Relaxed structures: amorphous SiO2/HfO2 with an oxide layer of 75% Sc and 25% W

Each slab has the added oxide between SiO2 below and HfO2 above. Learned potentials melted, quenched and relaxed it. DFT then relaxed only its middle, for up to 12 steps.

A slab (Hf24O111Sc6Si24W2), relaxed in r2SCAN:
167
Lattice="10.5 0 0 0 10.5 0 0 0 29" pbc="T T F"
O 3.967 4.629 5.038
O 3.258 1.998 5.273
O 1.226 3.705 5.329
O 4.621 7.228 5.371
Si 2.859 3.557 5.633
O 6.643 5.344 5.701
Si 5.016 5.669 5.785
O 6.356 9.007 6.035
O 9.648 1.973 6.101
O 9.304 4.615 6.081
O 8.404 7.239 6.139
O 3.869 9.921 6.09
Si 10.417 3.417 6.312
Si 4.815 8.59 6.305
O 8.76 9.915 6.262
Si 3.644 0.997 6.52
Si 8.084 5.656 6.466
Si 7.81 8.662 6.667
Si 8.967 0.831 7.05
O 5.014 1.647 7.109
O 2.965 3.715 7.244
O 4.716 5.544 7.363
O 7.546 1.38 7.608
O 2.458 1.23 7.662
O 0.539 3.223 7.83
O 4.599 8.04 7.834
O 2.336 6.853 8.018
O 8.011 5.58 8.094
Si 2.073 2.758 8.197
O 9.85 0.458 8.345
Si 6.07 1.26 8.255
Si 3.93 6.607 8.26
O 7.625 8.585 8.3
O 5.637 10.237 8.624
O 10.43 6.488 8.818
O 0.984 8.976 8.91
Si 1.234 7.394 9.08
Si 8.966 5.972 9.32
Si 6.619 9.218 9.444
Si 0.251 10.264 9.499
O 6.014 2.063 9.651
O 2.223 3.253 9.732
O 4.051 6.053 9.776
O 1.365 0.731 10.212
O 9 4.593 10.156
O 8.359 7.086 10.329
O 5.651 8.252 10.317
O 1.801 7.103 10.588
O 7.447 10.039 10.579
O 9.946 9.654 10.718
O 3.924 0.968 10.787
Si 5.204 1.953 11.05
Si 3.123 6.297 11.082
Si 1.792 3.611 11.246
Si 2.441 0.863 11.418
O 5.04 3.438 11.587
O 0.288 3.861 11.748
Si 9.247 4.397 11.736
Si 8.679 9.905 11.664
O 2.622 4.904 11.78
Si 5.448 7.866 11.881
Si 8.196 7.063 11.952
O 4.008 7.157 12.119
O 2.215 2.32 12.162
O 6.621 6.823 12.261
O 5.923 1.268 12.418
O 8.238 3.405 12.471
O 9.143 5.861 12.478
O 8.548 8.52 12.526
O 2.339 10.188 12.543
O 8.893 0.644 12.604
O 5.49 9.165 12.838
Sc 6.12 3.434 13.246
Si 5.643 0.097 13.563
Sc 9.072 2.064 13.909
O 6.51 5.133 14.222
O 4.181 0.409 14.293
Sc 2.34 3.816 14.325
O 4.269 3.077 14.425
W 2.447 9.983 14.443
O 0.438 2.613 14.483
O 6.75 0.218 14.687
O 0.727 10.232 14.742
O 7.38 2.855 14.886
O 2.708 5.574 14.873
O 2.852 8.371 14.965
O 9.173 1.208 15.85
W 6.613 4.691 15.955
O 2.552 0.478 16.125
Sc 3.64 6.653 16.103
Hf 0.636 1.512 16.204
Hf 4.056 2.034 16.176
O 2.231 3.071 16.207
Hf 7.207 1.376 16.372
O 5.593 6.076 16.451
O 5.743 3.213 16.64
O 8.176 4.968 16.742
O 5.281 0.528 16.973
O 3.288 5.662 17.759
O 0.344 0.005 17.884
O 3.95 8.305 17.876
O 7.596 10.471 17.927
O 7.8 2.534 17.997
O 0.417 2.587 17.986
O 3.703 2.638 18.106
O 0.44 5.12 18.134
O 0.351 7.963 18.124
O 7.427 8.017 18.132
Hf 5.783 9.315 18.261
Sc 9.239 3.988 18.374
Hf 2.141 4.072 18.382
Sc 2.033 9.197 18.368
Hf 9.217 9.239 18.505
O 2.373 0.31 19.485
O 5.62 5.645 19.464
Hf 3.891 6.672 19.527
O 5.625 0.227 19.637
Hf 0.478 1.351 19.624
Hf 7.465 1.482 19.647
O 8.931 5.56 19.585
Hf 0.389 6.561 19.596
Hf 4.07 1.567 19.715
Hf 7.256 6.677 19.679
O 9.226 0.22 19.883
O 2.215 5.473 19.948
O 2.17 8.031 20.009
O 5.611 8.138 20.035
O 5.76 2.679 20.141
O 2.101 2.799 20.087
O 9.244 2.769 20.095
O 9.198 8.043 20.119
O 0.425 1.644 21.741
O 3.93 1.644 21.746
O 7.427 1.646 21.744
O 0.428 6.893 21.742
O 3.93 6.894 21.744
O 7.423 6.895 21.746
O 0.43 4.169 21.937
O 3.931 4.171 21.937
O 7.425 4.172 21.939
O 0.428 9.421 21.937
O 3.93 9.421 21.938
O 7.426 9.423 21.936
Hf 2.18 3.055 22.225
Hf 5.678 3.054 22.229
Hf 9.177 3.055 22.226
Hf 2.178 8.306 22.223
Hf 5.678 8.304 22.227
Hf 9.177 8.306 22.226
Hf 0.429 0.394 23.326
Hf 3.93 0.39 23.329
Hf 7.429 0.391 23.328
Hf 0.429 5.641 23.325
Hf 3.93 5.641 23.328
Hf 7.427 5.64 23.33
O 2.174 1.687 23.698
O 5.682 1.685 23.704
O 9.18 1.685 23.701
O 2.175 6.935 23.695
O 5.678 6.934 23.702
O 9.18 6.932 23.696
O 2.181 9.745 23.75
O 2.181 4.493 23.752
O 5.676 4.49 23.759
O 9.178 4.491 23.752
O 5.679 9.742 23.755
O 9.177 9.743 23.752

A slab (Hf24O111Sc6Si24W2), relaxed in r2SCAN:
167
Lattice="10.5 0 0 0 10.5 0 0 0 30" pbc="T T F"
O 2.502 4.258 5.497
O 5.231 5.897 5.719
O 10.445 3.09 5.915
Si 3.899 4.96 6.146
O 7.493 2.953 6.341
O 7.966 6.501 6.376
Si 1.437 3.488 6.51
O 4.702 3.563 6.474
Si 9.06 3.06 6.856
Si 6.396 6.218 6.863
O 0.376 6.528 6.889
O 3.147 6.063 7.119
O 2.119 2.193 7.174
Si 6.14 3.351 7.223
Si 9.309 6.097 7.259
O 9.16 4.525 7.5
O 5.918 7.503 7.719
O 6.425 4.864 7.8
Si 1.668 5.991 7.809
O 9.197 1.808 7.889
O 1.319 4.409 7.87
O 5.834 2.175 8.293
O 3.481 0.656 8.539
O 5.696 10.062 8.457
Si 2.323 1.757 8.727
O 9.209 6.753 8.707
Si 6.169 8.598 8.878
Si 5.029 0.92 8.957
O 7.749 8.847 9.07
O 0.892 1.212 9.248
O 1.892 6.64 9.289
Si 9.854 1.72 9.372
O 2.881 2.667 9.994
Si 8.682 7.692 9.99
O 9.737 3.15 10.08
O 8.85 0.77 10.187
O 5.316 8.266 10.157
O 5.054 1.293 10.528
Si 1.077 6.444 10.699
O 7.642 6.68 10.833
O 10.204 7.331 10.849
O 0.871 4.872 10.984
Si 4.027 2.387 11.14
O 8.712 8.952 11.331
O 4.741 3.814 11.418
Si 10.193 3.882 11.431
Si 8.466 0.037 11.53
O 4.567 6.398 11.649
Si 4.862 7.974 11.629
O 3.561 8.874 11.95
O 8.97 4.732 12.031
O 1.892 6.904 12.001
O 6.998 0.195 12.152
Si 7.908 5.917 12.23
Si 4.923 5.051 12.41
O 0.153 2.792 12.544
O 3.619 1.791 12.582
O 9.523 0.387 12.741
O 5.98 8.296 12.747
O 6.553 5.107 12.809
Si 2.362 8.232 12.82
Sc 9.843 8.444 12.979
O 1.103 9.174 13.001
O 8.447 6.86 13.425
Si 6.462 9.727 13.362
Si 9.738 1.847 13.519
O 8.308 2.544 13.679
O 4.088 4.973 13.782
Si 4.366 1.393 13.979
O 5.18 10.472 13.958
O 2.925 7.649 14.217
O 5.475 2.491 14.439
O 7.654 9.306 14.393
Sc 6.98 3.646 14.482
O 10.415 1.585 14.953
O 10.205 7.687 15.04
O 3.233 1.244 15.086
Hf 3.205 6.024 15.198
Sc 8.022 7.649 15.427
O 6.545 6.064 15.616
O 1.367 5.681 15.915
O 7.539 3.165 16.358
O 9.081 5.695 16.502
O 4.453 4.825 16.569
W 0.064 6.821 16.6
O 4.084 7.257 16.563
Sc 3.362 0.921 16.937
Hf 10.352 1.257 16.877
O 5.242 0.001 17.137
O 8.502 0.463 17.099
W 5.685 6.572 17.111
O 6.503 8.154 17.117
O 1.489 0.118 17.151
O 9.103 8.162 17.233
Hf 6.666 1.53 17.311
O 2.393 3.029 17.284
O 1.25 7.912 17.455
Si 3.828 3.739 17.584
O 4.778 2.452 17.691
Sc 8.444 4.16 17.823
O 10.169 2.987 17.897
O 6.79 5.636 18.421
O 0.142 5.674 18.588
Hf 8.631 9.471 18.742
O 7.228 2.759 18.814
Sc 1.297 3.872 18.836
O 10.327 0.285 18.893
O 3.366 4.662 18.878
Hf 1.434 9.346 18.905
Hf 5.328 9.349 18.885
O 3.372 10.298 18.892
O 6.868 0.256 19.023
O 4.814 7.268 19.089
O 7.163 8.303 19.61
O 10.141 8.377 19.628
O 2.05 7.561 20.001
O 1.721 2.233 20.052
Hf 3.436 6.119 20.272
Hf 6.867 6.481 20.318
Hf 0.133 6.593 20.361
Hf 3.477 1.056 20.548
Hf 7.158 1.679 20.538
Hf 10.415 1.317 20.643
O 5.141 2.038 20.581
O 8.947 2.593 20.599
O 8.699 5.797 20.68
O 1.632 5.077 20.761
O 4.965 9.923 20.795
O 8.691 10.496 20.824
O 5.243 5.393 20.891
O 1.634 10.269 20.851
O 3.445 3.163 22.406
O 6.947 3.166 22.405
O 10.448 3.163 22.405
O 3.446 8.414 22.408
O 6.95 8.415 22.407
O 10.449 8.414 22.407
O 3.451 0.439 22.602
O 6.952 0.44 22.599
O 10.452 0.439 22.601
O 3.452 5.69 22.602
O 6.953 5.692 22.599
O 10.454 5.691 22.602
Hf 1.702 4.575 22.891
Hf 5.202 4.576 22.889
Hf 8.702 4.577 22.889
Hf 1.701 9.826 22.893
Hf 5.201 9.827 22.891
Hf 8.701 9.827 22.892
Hf 3.452 1.912 23.99
Hf 6.953 1.913 23.988
Hf 10.452 1.912 23.989
Hf 3.454 7.16 23.992
Hf 6.953 7.161 23.991
Hf 10.454 7.162 23.992
O 1.702 0.764 24.416
O 5.204 0.765 24.415
O 8.702 0.765 24.415
O 1.698 3.205 24.364
O 5.199 3.206 24.36
O 8.699 3.206 24.361
O 1.705 6.013 24.417
O 5.205 6.015 24.415
O 8.703 6.015 24.415
O 1.699 8.455 24.367
O 5.199 8.456 24.363
O 8.702 8.456 24.365

A slab (Hf24O111Sc6Si24W2), relaxed in r2SCAN:
167
Lattice="10.5 0 0 0 10.5 0 0 0 29" pbc="T T F"
O 4.016 4.548 5.217
O 1.372 5.433 5.336
O 9.2 5.596 5.289
O 5.059 8.904 5.298
O 6.581 5.103 5.423
O 3.246 7.139 5.396
O 7.426 7.683 5.462
O 7.062 10.428 5.535
O 5.934 2.507 5.581
O 8.515 2.015 5.684
O 2.529 9.743 5.675
Si 2.9 5.617 5.804
O 0.161 3.307 5.857
Si 5.436 4.038 5.888
Si 7.759 6.128 5.871
O 0.315 0.647 5.987
Si 0.003 4.905 6.01
Si 3.629 8.592 5.968
Si 6.535 8.962 5.964
Si 7.073 1.446 6.114
Si 9.963 1.967 6.387
Si 1.467 10.311 6.76
O 2.956 5.472 7.43
O 5.168 4.098 7.504
O 7.894 6.068 7.482
O 0.84 8.974 7.478
O 10.377 5.223 7.609
O 3.792 8.636 7.604
O 6.391 8.9 7.603
O 7.075 1.338 7.733
O 2.117 0.875 7.834
O 9.82 1.981 8.007
O 5.305 6.587 7.963
Si 4.356 5.309 8.228
O 4.625 1.343 8.312
Si 5.158 8.145 8.345
Si 9.157 5.873 8.462
O 9.518 7.448 8.823
Si 10.43 8.791 8.845
Si 3.198 1.147 8.986
Si 6.055 1.425 9.02
O 9.588 10.18 9.201
Si 9.694 1.321 9.465
O 9.052 4.88 9.672
O 2.725 2.487 9.773
O 4.446 4.964 9.826
O 5.857 2.716 9.941
O 5.062 8.373 9.933
O 1 8.47 10.044
O 6.118 0.198 10.107
O 3.423 10.447 10.082
O 8.538 2.28 10.204
O 0.463 1.455 10.457
Si 8.418 3.861 10.738
Si 4.839 9.822 10.653
Si 5.446 4.041 10.764
Si 1.717 2.318 11.036
O 6.979 4.58 11.009
O 1.202 3.769 11.542
Si 0.645 8.002 11.537
O 9.52 8.47 11.731
O 0.56 6.392 11.802
O 9.236 4.079 12.097
O 2.419 1.588 12.241
O 4.628 9.708 12.245
O 4.901 3.873 12.267
O 1.513 8.731 12.625
W 0.401 4.819 12.829
Sc 2.568 10.342 12.983
O 6.98 8.179 13.173
W 8.729 8.221 13.343
O 1.929 4.911 13.766
O 9.376 6.666 13.878
Sc 5.676 4.086 14.064
Sc 5.416 9.211 14.176
O 10.08 4.261 14.364
O 9.18 9.555 14.386
O 1.186 0.753 14.641
O 3.696 10.082 14.627
O 6.313 2.521 14.976
O 6.895 5.568 15.128
O 6.62 10.379 15.186
O 4.426 5.101 15.34
O 5.039 7.718 15.516
Sc 9.154 5.488 15.693
Sc 10.148 0.175 15.807
Sc 2.203 4.584 15.827
Si 5.551 6.206 15.838
Si 6.846 1.295 15.871
Hf 2.568 0.356 16.01
O 0.794 6.002 16.132
O 1.089 9.181 16.088
O 8.426 1.639 16.339
O 3.508 2.087 16.421
O 8.987 7.351 16.519
O 0.954 3.369 16.754
Hf 0.646 7.64 17.149
O 0.961 0.822 17.441
O 6.178 1.404 17.418
O 5.741 6.43 17.471
O 8.978 4.588 17.551
O 3.213 4.567 17.667
O 9.345 9.745 17.674
O 3.322 9.817 17.669
Si 0.95 2.378 17.971
Hf 4.357 2.858 18.027
O 6.173 3.866 17.967
O 6.259 9.083 18.005
Hf 7.963 2.853 18.063
O 2.458 7.213 18.136
Hf 4.419 8.098 18.124
Hf 8.109 8.153 18.125
O 10.026 2.289 18.811
O 10.094 7.278 18.866
O 2.269 2.254 18.957
Hf 6.196 0.18 19.302
Hf 6.11 5.399 19.336
Hf 2.793 5.532 19.341
Hf 2.768 0.257 19.393
Hf 9.647 0.264 19.372
O 4.566 1.389 19.432
O 7.819 1.387 19.447
Hf 9.535 5.431 19.365
O 7.715 6.627 19.375
O 4.518 6.735 19.619
O 0.926 4.719 19.721
O 0.957 9.873 19.844
O 7.916 4.131 19.869
O 4.385 4.178 19.864
O 4.399 9.389 19.856
O 8.04 9.433 19.873
O 2.681 0.165 21.515
O 6.184 0.164 21.513
O 9.681 0.165 21.518
O 2.683 5.413 21.503
O 6.184 5.414 21.503
O 9.683 5.413 21.502
O 2.683 2.884 21.702
O 6.18 2.885 21.703
O 9.681 2.886 21.704
O 2.683 8.139 21.707
O 6.181 8.138 21.706
O 9.682 8.138 21.708
Hf 0.932 3.999 21.984
Hf 4.432 3.998 21.987
Hf 7.931 4 21.985
Hf 0.932 9.253 22
Hf 4.433 9.251 21.997
Hf 7.932 9.252 21.998
Hf 2.682 1.416 23.097
Hf 6.181 1.413 23.096
Hf 9.68 1.417 23.099
Hf 2.682 6.66 23.089
Hf 6.181 6.661 23.089
Hf 9.681 6.66 23.09
O 0.933 0.119 23.474
O 4.436 0.117 23.471
O 7.93 0.118 23.474
O 0.932 2.561 23.514
O 4.43 2.559 23.517
O 7.93 2.561 23.515
O 0.931 5.365 23.459
O 4.433 5.364 23.46
O 7.934 5.366 23.459
O 0.932 7.805 23.518
O 4.43 7.805 23.519
O 7.93 7.806 23.518

A slab (Hf24O111Sc6Si24W2), relaxed in r2SCAN:
167
Lattice="10.5 0 0 0 10.5 0 0 0 29" pbc="T T F"
O 6.726 3.791 5.004
O 4.233 2.712 5.074
O 1.91 1.123 5.464
O 9.252 4.657 5.5
Si 5.255 3.833 5.689
O 4.84 5.424 5.668
O 0.233 6.815 5.817
O 0.331 9.541 5.839
Si 3.357 1.663 5.99
Si 7.985 3.82 6.032
O 4.16 0.255 6.218
O 8.543 8.26 6.293
O 8.288 2.269 6.351
Si 10.364 5.351 6.456
Si 10.164 8.204 6.452
Si 1.011 0.326 6.565
O 1.026 4.237 6.599
O 6.202 9.382 6.692
O 4.175 7.852 6.824
Si 4.406 6.244 7.034
Si 4.647 9.438 7.071
O 10.489 1.35 7.271
O 2.946 2.609 7.271
O 5.408 3.419 7.286
Si 7.622 9.087 7.346
O 7.623 4.59 7.423
O 3.037 5.492 7.425
Si 8.918 1.454 7.589
Si 2.288 4.052 7.6
O 8.337 10.475 7.683
O 1.908 10.267 7.789
O 9.9 5.67 7.988
O 10.433 8.205 8.067
O 5.475 5.844 8.242
Si 6.268 4.406 8.275
O 4.267 9.809 8.613
O 7.386 8.302 8.731
O 8.599 2.178 8.986
Si 10.288 6.881 8.994
Si 2.844 10.416 9.124
O 1.919 3.833 9.152
O 3.009 1.431 9.686
O 6.423 3.977 9.808
O 0.805 6.384 10.113
Si 8.11 8.639 10.134
Si 2.665 2.91 10.249
O 9.106 7.324 10.163
O 8.884 10.069 10.155
Si 8.591 1.194 10.401
O 2.335 9.527 10.372
O 4.012 3.68 10.722
Si 5.391 4.44 10.981
O 7.21 1.209 11.234
O 9.868 1.633 11.291
O 5.427 5.996 11.276
O 7.031 8.629 11.336
O 1.719 2.833 11.529
Sc 10.1 6.037 11.7
Si 2.948 9.551 11.891
O 4.533 9.799 11.874
O 9.95 4.159 12.001
Si 0.214 2.763 12.092
Sc 6.32 10.328 12.338
O 6.008 3.861 12.41
Sc 6.458 7.071 12.517
O 2.54 8.077 12.548
O 2.203 0.142 12.807
O 8.441 6.694 12.797
O 0.506 6.486 13.533
O 5.67 1.323 13.715
O 0.416 2.29 13.653
Si 1.633 7.64 13.788
O 8.187 9.324 13.775
W 6.42 2.905 13.881
O 5.187 7.714 13.912
O 8.17 2.806 13.969
Sc 0.956 0.344 14.22
O 0.643 8.816 14.318
Hf 9.232 7.436 14.528
O 2.668 6.977 14.95
O 9.575 0.721 15.248
Si 4.223 7.745 15.181
Si 8.401 10.104 15.188
Sc 9.759 2.768 15.286
O 5.906 3.799 15.319
O 7.902 6.305 15.422
O 3.709 9.237 15.633
O 7.019 0.236 15.689
O 8.882 8.829 16.085
O 1.683 0.529 16.164
O 0.638 3.998 16.307
O 4.887 7.04 16.44
O 10.464 6.989 16.399
Sc 7.129 5.046 16.634
Hf 1.478 5.756 16.598
O 8.566 3.513 16.729
O 4.36 0.862 16.922
W 2.958 10.261 17.103
Hf 6.195 0.165 17.437
O 2.998 5.787 17.933
Hf 9.154 7.874 17.922
O 2.537 8.57 17.887
O 6.635 1.896 18.091
O 8.564 5.738 18.099
O 7.666 9.33 18.131
Hf 9.787 3.986 18.273
O 6 5.646 18.313
O 0.62 5.5 18.436
Hf 4.533 7.09 18.443
O 5.193 9.059 18.485
O 0.134 1.86 18.565
O 10.409 9.447 18.589
O 2.609 0.442 18.853
Si 10.066 0.444 19.242
O 3.046 3.688 19.701
O 8.424 3.75 19.712
O 8.615 0.661 19.841
O 8.275 7.512 19.789
Hf 1.771 8.799 19.845
Hf 1.86 2.206 19.932
Hf 2.052 5.461 19.863
Hf 7.262 5.562 19.861
Hf 6.803 8.975 19.942
Hf 7.082 2.177 19.967
O 3.144 7.267 20.034
O 0.605 3.788 20.349
O 6.007 0.354 20.395
O 5.802 7.222 20.352
O 0.625 7.325 20.353
O 0.696 0.284 20.459
O 6.02 3.855 20.453
O 1.848 2.062 22.042
O 7.098 2.065 22.041
O 1.845 5.552 22.043
O 7.096 5.555 22.043
O 1.843 9.053 22.039
O 7.093 9.058 22.038
O 4.57 2.055 22.242
O 9.819 2.056 22.235
O 4.568 5.553 22.242
O 9.818 5.555 22.239
O 4.565 9.051 22.235
O 9.817 9.056 22.23
Hf 0.431 0.306 22.521
Hf 5.679 0.303 22.523
Hf 0.434 3.806 22.526
Hf 5.684 3.805 22.529
Hf 0.43 7.305 22.522
Hf 5.679 7.303 22.525
Hf 3.095 2.052 23.629
Hf 8.346 2.054 23.625
Hf 3.094 5.55 23.63
Hf 8.345 5.555 23.628
Hf 3.093 9.049 23.626
Hf 8.345 9.055 23.621
O 1.797 0.306 23.995
O 4.238 0.297 24.048
O 7.048 0.308 23.995
O 9.49 0.303 24.046
O 1.801 3.805 24.003
O 7.051 3.808 24.005
O 9.493 3.803 24.049
O 1.797 7.302 23.998
O 7.049 7.309 23.996
O 9.49 7.308 24.047
O 4.243 3.801 24.055
O 4.239 7.302 24.053

A slab (Hf24O111Sc6Si24W2), relaxed in r2SCAN:
167
Lattice="10.5 0 0 0 10.5 0 0 0 30" pbc="T T F"
O 2.177 1.953 5.358
O 4.917 3.121 5.62
O 10.025 1.533 5.776
O 7.594 2.522 5.872
O 1.139 9.95 5.878
O 7.888 10.375 6.005
Si 1.027 1.058 6.136
Si 3.613 2.255 6.13
O 4.228 0.771 6.304
Si 8.544 1.323 6.42
O 7.317 7.693 6.402
Si 6.32 3.353 6.457
O 6.665 4.953 6.464
O 0.892 7.412 6.616
O 9.104 5.886 6.737
O 3.289 8.769 6.756
Si 1.653 8.799 6.925
O 0.946 4.78 6.958
Si 7.544 6.204 7.044
Si 7.343 9.203 7.005
Si 0.102 6.146 7.266
Si 4.272 9.977 7.274
O 3.107 3.1 7.431
O 5.803 9.532 7.396
O 1.308 1.248 7.741
O 6.145 2.661 7.935
Si 2.081 4.221 7.966
O 8.712 1.345 8.065
O 3.034 5.487 8.321
O 8.376 9.32 8.285
O 1.35 9.315 8.466
O 7.179 6.339 8.623
O 3.615 0.023 8.659
O 10.498 6.438 8.846
Si 2.012 0.276 8.853
Si 8.544 0.18 9.189
O 1.333 3.637 9.267
Si 5.961 3.043 9.514
O 5.181 4.442 9.453
O 4.758 6.963 9.518
Si 4.03 5.538 9.595
Si 6.343 6.992 9.88
O 7.233 0.507 10.051
O 1.692 1.112 10.207
O 7.384 3.26 10.246
O 6.6 8.545 10.164
O 9.753 10.271 10.177
O 5.079 2.053 10.433
Si 0.995 2.558 10.417
Si 10.145 6.306 10.413
O 9.889 2.504 10.634
O 9.156 5.064 10.635
O 9.448 7.68 10.846
O 3.328 5.269 11.028
Si 8.722 3.581 11.053
Si 6.797 9.828 11.094
O 6.56 6.257 11.309
O 0.903 6.012 11.404
Si 9.54 9.195 11.391
O 1.573 3.365 11.732
Si 5.016 1.386 11.926
Si 2.021 4.97 11.911
O 5.487 10.318 11.854
O 8.097 9.608 12.046
O 0.217 9.312 12.44
O 3.563 1.472 12.514
O 8.597 3.428 12.683
Si 6.324 6.58 12.898
O 6.035 2.116 12.96
O 4.843 7.4 13.052
O 0.945 1.132 13.205
O 2.286 4.864 13.491
O 7.569 7.364 13.529
O 6.165 5.154 13.626
Sc 2.493 2.551 13.653
O 2.367 8.704 13.802
Sc 9.863 2.201 13.914
Hf 6.921 3.385 14.086
W 0.727 9.929 14.187
W 3.787 7.871 14.541
O 9.641 0.346 14.73
O 0.852 3.08 14.954
O 10.389 8.526 14.958
O 8.305 2.423 15.168
Sc 8.487 7.806 15.175
Sc 1.428 5.055 15.438
O 1.726 0.227 15.504
O 3.476 2.656 15.502
O 2.972 6.561 15.476
O 5.492 7.225 15.471
O 4.191 9.314 15.542
O 6.033 3.711 15.89
O 10.244 5.962 15.854
O 7.507 9.318 16.005
O 7.773 5.967 16.249
Sc 8.392 0.716 16.418
Hf 1.803 1.97 16.59
Hf 5.835 5.673 16.597
Sc 5.721 8.906 16.786
Si 9.2 5.917 17.103
O 6.515 1.188 17.189
Hf 4.954 2.507 17.198
O 1.664 4.053 17.257
O 10.493 1.708 17.48
O 3.38 1.281 17.631
O 4.574 4.474 17.775
O 9.078 7.311 17.903
O 9.297 4.634 18.021
O 5.538 7.172 17.989
O 8.604 0.007 18.333
O 1.962 7.04 18.326
Hf 2.878 5.348 18.602
O 5.173 9.802 18.643
Hf 0.114 3.472 18.906
O 1.629 9.929 18.906
Hf 6.845 0.461 19.246
Hf 10.373 0.466 19.346
Hf 3.404 0.241 19.411
O 5.265 1.955 19.373
O 1.511 1.94 19.555
O 9.04 2.248 19.57
O 1.687 4.481 19.797
Hf 8.696 7.627 19.892
Hf 5.323 7.823 19.936
Hf 1.488 8.045 19.948
O 7.083 9.018 20.016
O 3.886 6.158 20.137
O 10.159 9.057 20.107
O 7.015 6.408 20.196
O 10.44 6.483 20.238
O 3.475 8.824 20.239
O 7.012 3.716 21.085
O 10.438 3.678 21.098
O 3.491 1.098 21.245
O 7.027 1.13 21.224
O 3.591 3.641 21.179
O 10.427 1.059 21.314
Hf 5.313 2.728 21.482
Hf 1.815 2.788 21.488
Hf 8.707 2.728 21.562
O 1.757 7.168 21.916
O 5.258 7.167 21.911
O 8.771 7.163 21.915
Hf 0.028 5.63 22.115
Hf 3.528 5.633 22.113
Hf 7.033 5.631 22.113
O 1.777 4.644 22.612
O 5.278 4.647 22.61
O 8.777 4.64 22.62
O 1.761 9.738 22.593
O 5.267 9.739 22.581
O 8.761 9.734 22.596
Hf 0.007 0.336 23.14
Hf 3.509 0.339 23.13
Hf 7.01 0.338 23.142
O 1.767 1.674 23.295
O 5.266 1.674 23.297
O 8.768 1.67 23.313
Hf 1.764 8.07 23.722
Hf 5.265 8.075 23.717
Hf 8.768 8.066 23.723
O 0.018 6.816 23.86
O 3.518 6.819 23.854
O 7.018 6.821 23.851
O 0.013 9.256 24.442
O 3.52 9.261 24.433
O 7.007 9.259 24.442
